Relaxed structures from a DFT study of N on O's site in amorphous In-Ga-Zn oxide (In:Ga:Zn = 10:1:1)

They can include metastable forms and reference structures, such as a clean host or a free molecule. Learned potentials proposed many of the starting structures, and made any amorphous part.

A periodic cell (Ga6In60NO104Zn6, charge +1), relaxed in r2SCAN:
177
Lattice="13.3438 0 0 0 13.3438 0 0 0 13.3438" pbc="T T T"
O 6.05 0.927 0.217
O 3.348 1.606 0.249
In 8.368 6.919 0.185
In 11.944 1.441 0.314
O 4.188 5.931 0.302
O 0.421 2.537 0.362
O 9.306 8.93 0.462
O 6.533 9.159 0.505
Ga 11.167 9.268 0.452
In 3.403 3.838 0.628
O 6.928 5.424 0.557
O 8.102 12.094 0.66
O 1.228 10.695 0.777
O 4.103 11.832 0.785
O 11.479 11.091 0.851
In 6.7 3.004 1.144
O 12.918 5.095 1.099
Ga 1.773 8.955 1.233
O 10.793 2.896 1.293
O 3.56 8.999 1.634
O 11.727 8.073 1.698
In 5.224 10.3 1.654
In 9.963 12.438 1.68
In 4.733 0.239 1.804
In 11.189 6.004 1.764
Zn 0.259 3.512 1.973
In 5.346 5.864 2.029
In 13.257 11.722 2.063
O 12.046 0.139 2.153
O 5.074 3.784 2.21
O 2.164 4.12 2.329
O 9.087 6.807 2.252
In 9.201 8.814 2.776
O 6.269 1.365 2.85
O 1.326 8.132 2.871
O 9.335 10.86 2.933
O 5.877 11.96 2.902
O 9.193 0.541 2.974
In 9.77 2.556 3.039
O 7.917 3.572 2.994
O 3.218 0.882 3.102
In 1.64 5.969 3.297
O 3.757 6.439 3.337
O 10.5 4.72 3.394
O 12.519 10.394 3.471
O 6.618 6.253 3.598
O 5.462 9.116 3.613
O 0.243 2.695 3.728
O 12.929 6.112 3.722
In 12.675 8.287 3.702
In 3.319 8.695 3.715
In 7.456 13.202 3.837
In 8.545 5.439 3.884
O 0.746 12.639 3.945
In 2.489 2.722 3.957
In 12.473 0.779 4.199
O 3.293 10.756 4.229
In 6.222 2.915 4.276
O 10.665 8.461 4.325
Zn 10.527 10.768 4.404
In 12.225 4.216 4.521
Ga 6.449 7.845 4.496
O 8.035 8.698 4.635
In 2.784 12.802 4.563
O 11.038 2.327 4.74
In 5.398 10.992 4.728
O 4.3 3.487 4.891
O 11.433 12.348 5.138
O 1.937 4.871 5.183
In 3.953 5.747 5.378
O 2.89 7.626 5.432
In 13.249 11.172 5.359
O 7.151 1.288 5.509
O 7.186 11.924 5.513
O 0.091 9.039 5.641
O 2.521 1.437 5.715
O 7.394 4.003 5.781
O 8.909 6.311 5.783
Ga 9.489 8.224 5.779
O 4.441 12.58 5.91
O 5.702 7.101 6.01
O 9.684 10.242 6.162
O 12.957 0.988 6.283
O 12.361 4.622 6.518
O 5.488 10.062 6.598
O 1.582 11.775 6.552
Zn 0.859 5.33 6.763
In 8.313 2.337 6.931
In 3.82 2.85 6.886
In 1.855 8.538 6.876
In 6.071 0.064 7.018
In 11.38 2.043 7.017
In 6.943 5.641 6.982
In 7.824 10.598 7.14
In 10.593 12.079 7.119
O 9.785 0.662 7.197
O 4.576 4.861 7.193
O 10.526 7.707 7.24
In 1.331 0.721 7.28
In 10.473 5.578 7.309
In 12.23 8.754 7.401
O 12.373 10.949 7.4
O 5.535 2.01 7.636
O 10.022 3.505 7.557
O 0.378 7.193 7.623
N 1.919 10.662 7.551
In 3.96 11.192 7.561
In 5.465 8.428 7.83
O 7.585 8.723 8.029
O 3.399 7.887 8.287
O 2.555 2.07 8.415
O 7.054 12.095 8.395
O 1.915 5.088 8.492
O 8.528 5.641 8.493
O 4.521 12.843 8.644
O 6.034 6.613 8.749
O 9.633 11.071 8.738
O 7.822 2.6 8.935
O 12.201 1.855 9.029
In 3.949 5.9 8.988
O 11.567 5.569 9.128
O 1.202 13.025 9.094
In 0.315 11.051 9.18
O 4.697 10.021 9.276
In 0.27 6.13 9.503
O 12.491 9.144 9.49
In 5.782 2.817 9.569
In 7.889 7.383 9.634
Ga 8.385 4.184 9.656
In 3.11 0.392 9.905
In 11.56 3.586 9.911
Zn 8.587 12.139 9.898
In 2.145 3.485 10.034
O 4.122 4.102 10.04
In 3.045 9.028 10.116
In 10.547 9.721 10.158
In 5.685 11.838 10.248
O 12.139 12.136 10.242
In 13.162 0.66 10.436
O 0.221 4.139 10.418
O 1.716 7.381 10.523
O 9.696 7.865 10.504
O 6.823 4.363 10.588
O 4.839 1.364 10.676
O 9.777 4.404 10.805
O 1.431 10.242 10.864
O 1.703 1.607 11.005
Zn 10.768 6.337 10.977
O 4.458 6.855 11.046
O 7.367 13.053 10.986
O 6.713 10.208 11.21
O 3.759 12.237 11.228
O 12.638 6.487 11.494
In 0.154 8.501 11.525
O 9.614 11.067 11.498
O 7.187 7.166 11.713
O 11.672 2.953 11.99
In 5.755 5.363 12.029
In 5.62 8.601 11.987
O 3.656 9.222 12.142
O 11.811 9.541 12.1
In 11.494 11.91 12.204
In 2.734 6.686 12.337
Ga 4.812 1.66 12.431
O 2.123 4.623 12.375
O 13.209 0.051 12.528
In 13.324 4.476 12.51
In 2.799 11.111 12.643
In 8.037 0.441 12.789
O 5.194 3.444 12.804
In 8.055 10.418 12.818
Zn 1.582 1.245 12.927
In 9.872 3.702 12.864
O 10.304 0.174 13.076
O 8.236 2.502 13.173
O 10.122 5.776 13.186
O 1.259 7.861 13.239

A periodic cell (Ga6In60NO104Zn6, charge +1), relaxed in HSE06:
177
Lattice="13.3438 0 0 0 13.3438 0 0 0 13.3438" pbc="T T T"
O 6.037 0.951 0.229
O 3.334 1.651 0.234
In 8.384 6.925 0.179
In 11.933 1.441 0.315
O 4.192 5.945 0.325
O 0.396 2.531 0.37
O 9.304 8.93 0.445
Ga 11.165 9.279 0.443
O 6.528 9.195 0.504
In 3.414 3.86 0.636
O 6.929 5.468 0.558
O 8.11 12.104 0.648
O 1.261 10.719 0.792
O 11.487 11.101 0.833
O 4.144 11.836 0.788
O 12.894 5.083 1.092
In 6.699 2.995 1.159
Ga 1.786 8.968 1.241
O 10.755 2.86 1.29
O 11.7 8.084 1.705
O 3.569 9.025 1.65
In 5.239 10.308 1.679
In 9.959 12.441 1.676
In 4.758 0.229 1.816
In 11.194 6.008 1.756
Zn 0.284 3.521 1.972
In 5.347 5.866 2.04
In 13.256 11.72 2.066
O 12.057 0.131 2.159
O 5.095 3.796 2.211
O 9.109 6.811 2.242
O 2.183 4.12 2.346
In 9.248 8.801 2.767
O 6.268 1.374 2.871
O 1.345 8.127 2.871
O 9.387 10.835 2.902
O 5.886 11.967 2.925
O 9.177 0.523 2.986
In 9.769 2.536 3.045
O 7.927 3.566 3.019
O 3.232 0.86 3.091
In 1.653 5.967 3.306
O 10.507 4.718 3.378
O 3.764 6.447 3.359
O 12.568 10.38 3.464
O 6.642 6.269 3.57
O 5.47 9.13 3.631
O 0.259 2.71 3.736
O 12.941 6.11 3.693
In 12.692 8.28 3.699
In 3.33 8.708 3.717
In 2.502 2.692 3.935
In 8.559 5.448 3.854
In 7.444 13.219 3.868
O 0.747 12.64 3.958
In 12.491 0.776 4.206
O 3.312 10.773 4.204
In 6.217 2.923 4.287
O 10.691 8.49 4.333
Zn 10.519 10.761 4.415
In 12.217 4.213 4.51
Ga 6.464 7.846 4.483
O 8.065 8.668 4.601
In 2.788 12.792 4.551
O 11.056 2.309 4.713
In 5.391 10.999 4.748
O 4.284 3.466 4.881
O 1.942 4.942 5.194
O 11.448 12.325 5.155
In 3.939 5.776 5.395
In 13.249 11.15 5.354
O 7.132 1.289 5.537
O 2.958 7.695 5.463
O 7.167 11.928 5.525
O 0.093 9.021 5.647
O 2.518 1.417 5.691
O 7.342 3.994 5.81
O 8.911 6.293 5.765
Ga 9.502 8.214 5.763
O 4.421 12.566 5.938
O 5.731 7.095 6
O 9.642 10.238 6.17
O 12.961 1.02 6.289
O 12.345 4.708 6.471
O 1.571 11.737 6.546
O 5.478 10.059 6.611
Zn 0.841 5.368 6.758
In 8.294 2.346 6.931
In 3.818 2.846 6.865
In 1.859 8.548 6.886
In 6.049 0.055 7.033
In 11.346 1.98 7.036
In 6.98 5.662 6.965
In 10.584 12.037 7.123
O 9.771 0.618 7.2
In 1.34 0.69 7.248
O 4.519 4.859 7.18
O 10.545 7.685 7.207
In 7.801 10.596 7.157
In 10.483 5.56 7.302
In 12.234 8.739 7.407
O 12.368 10.923 7.396
O 10.016 3.486 7.456
N 1.917 10.668 7.533
In 3.956 11.175 7.586
O 5.493 1.985 7.657
O 0.396 7.222 7.659
In 5.45 8.412 7.821
O 7.555 8.732 8.048
O 3.403 7.869 8.304
O 2.541 2.05 8.37
O 7.042 12.094 8.399
O 1.885 5.089 8.491
O 8.535 5.641 8.494
O 6.035 6.599 8.725
O 4.516 12.818 8.669
O 9.633 11.059 8.751
O 7.795 2.631 8.918
In 3.95 5.888 8.985
O 12.15 1.849 9.06
O 11.579 5.529 9.12
O 1.204 13.015 9.067
In 0.322 11.03 9.17
O 4.686 10.006 9.282
In 0.277 6.125 9.518
O 12.476 9.145 9.487
In 5.757 2.823 9.566
In 7.881 7.386 9.624
Ga 8.358 4.197 9.669
In 3.11 0.382 9.905
In 2.117 3.456 9.948
Zn 8.578 12.133 9.903
In 11.572 3.583 9.955
O 4.078 4.084 10.004
In 3.051 9.006 10.129
In 10.553 9.721 10.169
O 12.158 12.111 10.245
In 5.676 11.825 10.26
In 13.161 0.631 10.405
O 0.236 4.133 10.441
O 1.727 7.365 10.542
O 9.696 7.864 10.463
O 6.789 4.37 10.584
O 4.817 1.387 10.688
O 9.763 4.384 10.801
O 1.438 10.214 10.832
Zn 10.772 6.339 10.937
O 1.691 1.6 10.96
O 7.359 13.043 11.003
O 4.468 6.844 11.071
O 6.708 10.22 11.225
O 3.751 12.241 11.238
O 12.638 6.493 11.474
In 0.165 8.501 11.519
O 9.623 11.058 11.506
O 7.197 7.187 11.707
O 11.665 2.994 12.019
In 5.632 8.61 12.001
In 5.772 5.382 12.053
O 3.679 9.236 12.136
O 11.823 9.527 12.1
In 11.487 11.926 12.199
Ga 4.804 1.692 12.44
O 2.106 4.653 12.449
In 2.737 6.679 12.351
O 13.17 0.082 12.491
In 13.329 4.478 12.521
In 2.842 11.106 12.665
In 8.023 0.448 12.793
O 5.202 3.469 12.817
In 8.055 10.429 12.821
Zn 1.573 1.3 12.888
In 9.862 3.703 12.875
O 10.297 0.175 13.082
O 8.224 2.506 13.18
O 10.109 5.763 13.196
O 1.285 7.892 13.231

A periodic cell (Ga6In60NO104Zn6, net moment 1 μB), relaxed in r2SCAN:
177
Lattice="13.3438 0 0 0 13.3438 0 0 0 13.3438" pbc="T T T"
O 6.023 0.935 0.224
O 3.321 1.634 0.212
In 8.303 7.013 0.156
In 11.914 1.498 0.31
O 4.201 5.944 0.299
O 0.405 2.579 0.351
O 6.472 9.188 0.357
O 6.944 5.452 0.546
O 9.292 8.984 0.489
Ga 11.154 9.3 0.468
In 3.395 3.878 0.587
O 8.095 12.126 0.686
O 1.206 10.683 0.81
O 4.101 11.825 0.757
O 11.471 11.117 0.857
O 12.852 5.123 1.102
In 6.662 2.979 1.153
O 10.72 2.918 1.289
Ga 1.751 8.951 1.263
In 5.222 10.271 1.613
In 11.132 6.058 1.713
O 11.708 8.117 1.73
O 3.538 9.017 1.671
In 9.955 12.484 1.696
In 4.742 0.225 1.807
Zn 0.283 3.578 1.959
In 5.352 5.86 2.021
O 11.976 0.173 2.135
O 5.031 3.784 2.148
In 13.23 11.738 2.064
O 9.057 6.86 2.225
O 2.166 4.201 2.318
In 9.26 8.845 2.811
O 6.283 1.344 2.881
O 1.325 8.152 2.905
O 5.861 11.925 2.91
O 9.162 0.53 3.036
O 3.229 0.979 3.039
In 9.737 2.549 3.042
O 7.9 3.587 3.018
O 9.403 10.891 2.984
O 3.811 6.46 3.348
O 10.506 4.778 3.357
In 1.696 6.019 3.394
O 12.551 10.407 3.536
O 6.638 6.261 3.589
O 5.464 9.118 3.616
O 0.237 2.736 3.691
O 12.996 6.132 3.831
In 12.705 8.296 3.761
In 3.308 8.729 3.763
O 0.733 12.709 3.785
In 2.539 2.836 3.944
In 8.564 5.472 3.852
In 7.434 13.134 3.878
In 12.487 0.828 4.173
In 6.297 2.855 4.348
O 10.691 8.369 4.335
O 3.205 10.779 4.271
Zn 10.653 10.828 4.419
In 12.22 4.237 4.474
Ga 6.473 7.852 4.488
In 2.754 12.926 4.482
O 11.016 2.367 4.708
O 8.063 8.713 4.657
In 5.347 10.965 4.757
O 4.41 3.546 4.877
O 2.001 4.796 5.211
O 11.57 12.386 5.181
In 4.024 5.735 5.383
O 2.768 7.505 5.362
In 0.092 11.235 5.378
O 7.178 1.192 5.563
O 7.169 11.784 5.561
O 2.546 1.627 5.683
O 0.173 9.084 5.699
O 4.48 12.694 5.744
O 8.913 6.292 5.78
Ga 9.515 8.2 5.783
O 7.431 3.931 5.865
O 5.71 7.113 5.994
O 12.975 1.128 6.24
O 9.873 10.248 6.173
O 1.729 12.246 6.301
O 12.333 4.458 6.525
O 4.917 10.007 6.569
Zn 0.847 5.173 6.776
In 3.866 2.855 6.879
In 11.435 2.193 6.995
In 8.339 2.258 6.99
In 6.95 5.635 6.974
In 1.845 8.264 6.963
In 6.005 13.307 7.045
O 9.89 0.704 7.195
In 1.339 0.795 7.226
O 4.647 4.841 7.211
O 10.546 7.702 7.247
In 8.048 10.655 7.184
In 3.431 11.323 7.207
In 10.769 12.16 7.163
In 10.472 5.572 7.339
In 12.244 8.793 7.397
O 12.537 11.007 7.426
O 0.247 7.051 7.581
O 5.515 1.913 7.676
O 9.994 3.516 7.662
In 5.432 8.501 7.833
O 7.582 8.778 7.915
N 1.993 10.035 8.154
O 3.442 7.734 8.293
O 2.592 2.014 8.415
O 7.054 12.055 8.411
O 1.908 5.045 8.486
O 8.538 5.654 8.487
O 4.401 12.61 8.534
O 6.082 6.665 8.706
O 9.681 11.131 8.732
O 12.222 1.867 9.032
O 7.826 2.553 8.981
In 4.033 5.847 9.031
O 1.206 12.964 9.05
O 11.557 5.547 9.152
In 0.314 11.007 9.298
In 0.266 6.105 9.515
O 12.457 9.136 9.493
In 5.789 2.749 9.596
Ga 8.369 4.182 9.633
In 7.896 7.424 9.572
O 4.897 9.658 9.622
In 3.118 0.303 9.867
In 11.533 3.571 9.945
In 2.127 3.442 10.003
O 4.109 4 9.993
In 2.915 9.111 10.025
Zn 8.58 12.12 9.958
In 5.666 11.722 10.142
In 10.552 9.738 10.192
O 12.12 12.138 10.249
In 13.188 0.641 10.397
O 0.216 4.116 10.43
O 6.788 4.379 10.532
O 1.666 7.419 10.513
O 9.69 7.883 10.465
O 4.835 1.265 10.668
O 9.736 4.413 10.809
O 1.722 1.555 10.98
Zn 10.731 6.336 10.98
O 4.471 6.752 11.014
O 7.336 13.079 10.974
O 1.341 10.267 11.071
O 6.912 10.262 11.123
O 3.753 12.084 11.143
O 12.606 6.472 11.509
O 9.637 11.106 11.513
In 0.131 8.467 11.6
O 7.17 7.209 11.651
In 5.599 8.698 11.675
O 11.631 3.014 12.024
In 5.784 5.381 12.034
O 3.592 9.105 12.123
O 11.783 9.527 12.113
In 11.489 11.962 12.223
In 2.788 6.778 12.331
Ga 4.788 1.658 12.413
O 2.115 4.691 12.37
O 13.169 0.098 12.515
In 13.327 4.529 12.514
In 2.784 11.04 12.645
In 8.015 0.454 12.771
O 5.196 3.44 12.752
In 8.047 10.452 12.839
Zn 1.553 1.276 12.912
In 9.814 3.753 12.872
O 10.275 0.211 13.075
O 8.199 2.517 13.175
O 10.059 5.843 13.151
O 1.237 7.818 13.297

A periodic cell (Ga6In60NO104Zn6, net moment 1 μB), relaxed in HSE06:
177
Lattice="13.3438 0 0 0 13.3438 0 0 0 13.3438" pbc="T T T"
In 8.315 7.025 0.142
O 6.001 0.95 0.238
O 3.299 1.688 0.197
In 11.899 1.505 0.311
O 4.213 5.962 0.315
O 0.373 2.582 0.358
O 6.469 9.226 0.363
O 6.944 5.505 0.536
O 9.289 8.984 0.467
Ga 11.15 9.311 0.457
In 3.408 3.902 0.599
O 8.107 12.138 0.674
O 1.233 10.703 0.822
O 11.484 11.127 0.833
O 4.119 11.823 0.762
O 12.833 5.123 1.105
In 6.653 2.956 1.17
O 10.678 2.891 1.284
Ga 1.765 8.966 1.275
In 5.223 10.276 1.631
In 11.127 6.064 1.694
O 11.684 8.126 1.731
O 3.547 9.029 1.694
In 9.955 12.487 1.694
In 4.759 0.209 1.822
Zn 0.31 3.59 1.957
In 5.362 5.865 2.026
O 11.978 0.163 2.138
O 5.053 3.8 2.142
In 13.229 11.734 2.07
O 9.075 6.867 2.212
O 2.187 4.198 2.34
In 9.3 8.833 2.802
O 6.284 1.351 2.901
O 1.342 8.145 2.907
O 5.868 11.928 2.927
O 9.144 0.511 3.043
O 3.249 0.957 3.043
In 9.734 2.526 3.046
O 7.914 3.58 3.047
O 9.461 10.864 2.951
O 10.519 4.79 3.34
In 1.716 6.013 3.412
O 3.823 6.455 3.365
O 12.59 10.396 3.536
O 6.665 6.272 3.563
O 5.473 9.122 3.635
O 0.241 2.747 3.693
In 8.583 5.481 3.821
O 13.025 6.132 3.839
In 12.727 8.287 3.76
In 3.321 8.729 3.771
O 0.735 12.71 3.786
In 2.549 2.821 3.942
In 7.422 13.147 3.907
In 12.503 0.828 4.176
O 3.232 10.783 4.25
O 10.719 8.399 4.337
In 6.306 2.858 4.366
Zn 10.667 10.811 4.422
In 12.214 4.235 4.46
Ga 6.489 7.846 4.482
In 2.759 12.905 4.472
O 8.091 8.683 4.631
O 11.028 2.354 4.681
In 5.349 10.961 4.772
O 4.414 3.533 4.872
O 2.016 4.809 5.219
O 11.59 12.373 5.189
In 4.023 5.734 5.392
O 2.799 7.524 5.377
In 0.091 11.224 5.381
O 7.167 1.187 5.59
O 7.162 11.776 5.566
O 2.553 1.617 5.668
O 0.174 9.077 5.708
O 8.923 6.272 5.759
Ga 9.533 8.18 5.761
O 4.475 12.678 5.763
O 7.386 3.914 5.905
O 5.73 7.097 5.983
O 12.986 1.162 6.24
O 9.85 10.258 6.179
O 1.735 12.226 6.285
O 12.317 4.489 6.494
O 4.899 9.993 6.574
Zn 0.829 5.173 6.765
In 3.867 2.848 6.862
In 11.42 2.164 7.002
In 8.334 2.257 6.998
In 6.965 5.64 6.964
In 1.847 8.247 6.967
In 5.987 13.304 7.06
O 9.893 0.68 7.193
In 1.347 0.768 7.196
O 4.606 4.836 7.209
O 10.57 7.679 7.211
In 8.042 10.656 7.2
In 3.434 11.318 7.212
In 10.761 12.132 7.156
In 10.479 5.554 7.334
In 12.251 8.784 7.403
O 12.532 10.995 7.427
O 9.982 3.504 7.584
O 0.254 7.065 7.607
O 5.477 1.892 7.697
In 5.418 8.496 7.839
O 7.553 8.796 7.936
N 1.982 10.033 8.124
O 3.435 7.726 8.313
O 2.579 1.993 8.377
O 7.034 12.052 8.411
O 1.873 5.038 8.479
O 8.537 5.653 8.484
O 4.386 12.593 8.548
O 6.082 6.66 8.685
O 9.675 11.127 8.738
O 7.797 2.579 8.969
In 4.042 5.84 9.036
O 1.204 12.955 9.032
O 12.185 1.872 9.056
O 11.566 5.511 9.146
In 0.316 10.993 9.299
In 0.27 6.095 9.524
O 12.447 9.146 9.487
In 5.763 2.757 9.594
Ga 8.342 4.193 9.641
In 7.889 7.426 9.557
O 4.884 9.649 9.627
In 3.116 0.298 9.867
In 2.099 3.414 9.919
In 11.548 3.572 9.987
O 4.067 3.99 9.969
In 2.927 9.071 10.046
Zn 8.572 12.118 9.967
In 5.653 11.713 10.146
In 10.557 9.74 10.201
O 12.134 12.119 10.259
In 13.183 0.621 10.369
O 9.691 7.884 10.419
O 0.234 4.114 10.458
O 6.755 4.391 10.525
O 1.666 7.405 10.53
O 4.81 1.292 10.679
O 9.722 4.393 10.802
O 1.707 1.55 10.938
Zn 10.732 6.339 10.947
O 4.466 6.741 11.026
O 1.367 10.244 11.046
O 7.335 13.088 10.982
O 6.89 10.291 11.147
O 3.755 12.101 11.158
O 12.605 6.474 11.493
O 9.643 11.097 11.518
O 7.174 7.24 11.636
In 0.142 8.464 11.602
In 5.609 8.713 11.691
In 5.791 5.397 12.05
O 11.62 3.057 12.052
O 3.615 9.111 12.133
O 11.789 9.502 12.108
In 11.473 11.99 12.218
Ga 4.773 1.689 12.423
In 2.79 6.771 12.351
O 13.128 0.136 12.479
In 13.327 4.545 12.53
O 2.093 4.734 12.459
In 2.812 11.032 12.646
In 7.999 0.462 12.772
O 5.205 3.462 12.764
In 8.044 10.466 12.845
Zn 1.538 1.338 12.873
In 9.796 3.753 12.877
O 10.266 0.217 13.082
O 8.181 2.52 13.187
O 10.044 5.833 13.15
O 1.259 7.852 13.292

A periodic cell (Ga6In60NO104Zn6, charge -1), relaxed in r2SCAN:
177
Lattice="13.3438 0 0 0 13.3438 0 0 0 13.3438" pbc="T T T"
O 6.002 0.932 0.205
O 3.301 1.642 0.201
In 8.288 7.021 0.152
In 11.896 1.505 0.294
O 0.39 2.586 0.343
O 4.185 5.955 0.301
O 6.454 9.191 0.35
O 6.931 5.456 0.542
O 9.279 8.988 0.491
Ga 11.143 9.302 0.462
In 3.375 3.895 0.574
O 4.065 11.814 0.728
O 8.076 12.145 0.678
O 1.184 10.683 0.829
O 11.454 11.123 0.846
In 6.639 2.974 1.142
O 12.831 5.128 1.096
O 10.697 2.918 1.281
Ga 1.722 8.95 1.262
In 5.183 10.262 1.598
In 11.119 6.069 1.719
O 11.688 8.129 1.738
O 3.512 8.997 1.665
In 9.939 12.496 1.679
In 4.708 0.216 1.781
Zn 0.265 3.584 1.95
In 5.326 5.866 2.021
O 11.948 0.181 2.12
O 5.012 3.788 2.139
In 13.203 11.736 2.065
O 9.045 6.862 2.22
O 2.147 4.212 2.31
In 9.256 8.847 2.81
O 6.252 1.345 2.855
O 1.295 8.151 2.903
O 5.818 11.923 2.898
O 9.129 0.531 3.025
O 3.206 0.981 3.023
In 9.711 2.548 3.032
O 7.877 3.589 2.998
O 9.381 10.899 2.965
O 10.482 4.777 3.351
In 1.673 6.025 3.399
O 3.79 6.465 3.361
O 12.508 10.418 3.544
O 6.628 6.274 3.566
O 5.432 9.122 3.612
O 0.217 2.744 3.679
In 8.545 5.474 3.846
O 12.966 6.132 3.813
In 12.686 8.306 3.779
In 3.275 8.726 3.765
O 0.7 12.72 3.767
In 2.527 2.846 3.931
In 7.395 13.13 3.856
In 12.465 0.836 4.162
O 3.166 10.782 4.232
In 6.269 2.858 4.323
O 10.668 8.353 4.335
Zn 10.622 10.863 4.407
In 12.197 4.236 4.47
Ga 6.453 7.859 4.472
In 2.721 12.928 4.465
O 8.043 8.717 4.639
O 10.99 2.369 4.694
In 5.291 10.966 4.759
O 4.392 3.558 4.862
O 1.98 4.804 5.205
O 11.537 12.418 5.172
In 3.988 5.759 5.411
O 2.718 7.518 5.372
In 0.054 11.243 5.393
O 7.141 1.191 5.536
O 7.123 11.785 5.546
O 2.537 1.646 5.667
O 0.161 9.092 5.691
O 4.428 12.687 5.739
O 7.417 3.934 5.832
O 8.886 6.301 5.775
Ga 9.489 8.216 5.786
O 5.7 7.108 5.974
O 9.821 10.266 6.143
O 12.964 1.178 6.221
O 1.69 12.282 6.264
O 12.314 4.488 6.512
O 4.863 10.008 6.573
Zn 0.832 5.203 6.768
In 3.869 2.853 6.864
In 11.397 2.182 6.991
In 8.3 2.256 6.966
In 6.957 5.635 6.955
In 1.874 8.319 7.018
In 5.958 13.287 7.028
O 9.849 0.699 7.184
In 1.325 0.818 7.204
O 4.662 4.822 7.199
O 10.546 7.708 7.23
In 8.008 10.654 7.168
In 3.333 11.299 7.234
In 10.72 12.152 7.156
In 10.473 5.577 7.325
In 12.258 8.787 7.397
O 12.462 11.008 7.404
O 9.963 3.52 7.608
O 0.264 7.057 7.578
O 5.519 1.904 7.664
In 5.421 8.48 7.811
O 7.582 8.756 7.861
O 3.493 7.638 8.244
N 1.974 10.033 8.242
O 2.599 2.013 8.398
O 7.024 12.049 8.396
O 1.89 5.018 8.473
O 8.553 5.651 8.476
O 4.376 12.599 8.515
O 6.112 6.643 8.691
O 9.637 11.117 8.726
O 12.182 1.869 9.031
O 7.821 2.562 8.964
In 4.059 5.818 9.031
O 1.185 13.003 9.021
O 11.558 5.546 9.142
In 0.344 10.999 9.241
In 0.275 6.109 9.509
In 7.899 7.426 9.549
O 12.445 9.125 9.491
In 5.789 2.732 9.59
Ga 8.361 4.188 9.623
O 4.959 9.595 9.629
In 3.101 0.294 9.851
In 2.91 9.121 9.943
In 2.114 3.434 9.976
In 11.532 3.58 9.952
O 4.104 3.975 9.986
Zn 8.553 12.101 9.968
In 5.643 11.697 10.115
In 10.555 9.752 10.18
O 12.118 12.119 10.225
In 13.17 0.627 10.374
O 0.21 4.116 10.433
O 9.686 7.892 10.443
O 6.785 4.362 10.537
O 1.671 7.418 10.503
O 4.812 1.261 10.659
O 9.728 4.421 10.802
O 7.325 13.116 10.942
O 1.706 1.555 10.965
Zn 10.733 6.353 10.959
O 4.486 6.727 11.011
O 1.287 10.301 11.121
O 6.919 10.3 11.135
O 3.743 12.069 11.118
O 12.602 6.482 11.499
O 9.631 11.109 11.513
O 7.175 7.218 11.639
In 0.137 8.494 11.577
In 5.597 8.706 11.633
O 11.616 3.031 12.028
In 5.786 5.382 12.034
O 3.583 9.092 12.082
O 11.762 9.515 12.109
In 11.494 11.956 12.204
In 2.795 6.816 12.315
Ga 4.766 1.664 12.4
O 2.106 4.716 12.369
O 13.149 0.108 12.498
In 13.323 4.555 12.509
In 2.745 11.015 12.608
In 8.003 0.461 12.746
O 5.18 3.444 12.748
Zn 1.534 1.286 12.893
In 9.796 3.767 12.868
In 8.038 10.458 12.852
O 10.264 0.212 13.055
O 8.183 2.523 13.166
O 10.048 5.853 13.151
O 1.22 7.82 13.289
